Relaxed surfaces of Na2PbCl6 (R-3)

Miller indices refer to the conventional cell with roughly a = 7.1 Å, c = 19.6 Å. A slab's termination, or an adsorbate's site, needn't be the most stable one. Unless it was free, the lattice is the bulk crystal's, which may come from another functional.

A (0001) slab (18 Cl, 6 Na and 3 Pb atoms), relaxed in r2SCAN+rVV10:
27
Lattice="6.8471 0 0 -3.4236 5.9298 0 0 0 29.2223" pbc="T T F"
Cl -0.988 1.857 7.382
Cl 2.31 4.145 7.382
Cl -1.321 5.857 7.382
Na 3.424 1.977 8.73
Pb 0 0 8.821
Na 0 3.953 8.965
Cl 4.755 0.079 10.281
Cl 1.115 1.772 10.281
Cl 4.401 4.078 10.281
Cl -1.166 2.203 13.168
Cl 2.099 3.819 13.168
Cl -0.933 5.838 13.168
Na 0 0 14.404
Pb 0 3.953 14.611
Na 3.424 1.977 14.818
Cl 0.933 2.068 16.055
Cl -2.099 4.088 16.055
Cl 1.166 5.703 16.055
Cl 2.309 0.204 18.942
Cl 5.516 1.897 18.942
Cl 2.446 3.828 18.942
Na 0 3.953 20.257
Pb 3.424 1.977 20.402
Na 0 0 20.492
Cl 4.412 0.12 21.84
Cl 1.321 2.049 21.84
Cl 4.538 3.761 21.84

A (10-17) slab (30 Cl, 10 Na and 5 Pb atoms), relaxed in r2SCAN+rVV10:
45
Lattice="6.8471 0 0 -3.4236 14.9853 0 0 0 27.9464" pbc="T T F"
Cl -2.165 13.89 7.452
Cl 4.787 0.451 8.004
Cl 0.986 2.262 8.794
Na 0.041 13.184 8.92
Pb -3.385 14.939 9.386
Cl 4.571 4.41 9.654
Na 3.449 1.875 10.01
Cl 2.477 12.704 10.027
Cl 1.334 5.949 10.306
Cl -1.312 14.554 10.854
Na 0.014 3.565 11.063
Cl 4.404 7.765 11.068
Cl 5.723 1.062 11.392
Pb 3.437 5.474 11.669
Cl 1.13 9.874 11.941
Cl 2.484 3.197 12.295
Na 0.011 7.341 12.32
Cl -2.098 11.403 12.602
Cl 5.531 5.011 13.05
Na 3.424 9.05 13.365
Cl 0.948 13.229 13.358
Cl 2.303 6.539 13.692
Pb 0 10.95 13.973
Cl 1.121 0.376 14.254
Cl -0.948 8.672 14.589
Na 3.423 12.851 14.582
Cl 4.74 1.904 14.896
Cl 2.098 10.497 15.344
Na -0.011 14.559 15.627
Cl 0.939 3.718 15.651
Cl -1.13 12.027 16.006
Pb -0.013 1.441 16.277
Cl 4.548 5.852 16.554
Na 3.41 3.35 16.884
Cl 2.443 14.135 16.878
Cl 1.312 7.346 17.092
Cl 2.089 0.966 17.641
Na -0.026 5.04 17.936
Cl 4.37 9.196 17.919
Cl 5.7 2.504 18.293
Pb 3.385 6.961 18.561
Na -0.041 8.716 19.027
Cl 2.438 4.653 19.152
Cl -1.363 6.464 19.942
Cl 2.165 8.01 20.495

A (0001) slab (24 Cl, 8 Na and 4 Pb atoms), relaxed in r2SCAN+rVV10 with the first 12 atoms held:
36
Lattice="6.8471 0 0 -3.4236 5.9298 0 0 0 34.9773" pbc="T T F"
Na 0 0 14.416
Pb 0 3.953 14.611
Na 3.424 1.977 14.806
Cl 0.939 2.073 16.057
Cl -2.098 4.08 16.057
Cl 1.158 5.707 16.057
Cl 2.265 0.223 18.92
Cl 5.521 1.85 18.92
Cl 2.484 3.857 18.92
Na 0 3.953 20.171
Pb 3.424 1.977 20.366
Na 0 0 20.561
Cl -0.988 1.857 7.382
Cl 2.31 4.145 7.382
Cl -1.321 5.857 7.382
Na 3.424 1.977 8.73
Pb 0 0 8.821
Na 0 3.953 8.965
Cl 4.755 0.079 10.281
Cl 1.115 1.772 10.281
Cl 4.401 4.078 10.281
Cl -1.166 2.203 13.168
Cl 2.099 3.819 13.168
Cl -0.933 5.838 13.168
Cl 4.356 0.092 21.81
Cl 1.325 2.111 21.81
Cl 4.589 3.727 21.81
Cl -0.977 1.852 24.697
Cl 2.309 4.158 24.697
Cl -1.331 5.85 24.697
Na 3.424 1.977 26.012
Pb 0 0 26.157
Na 0 3.953 26.247
Cl 4.745 0.073 27.595
Cl 1.114 1.784 27.595
Cl 4.412 4.073 27.595
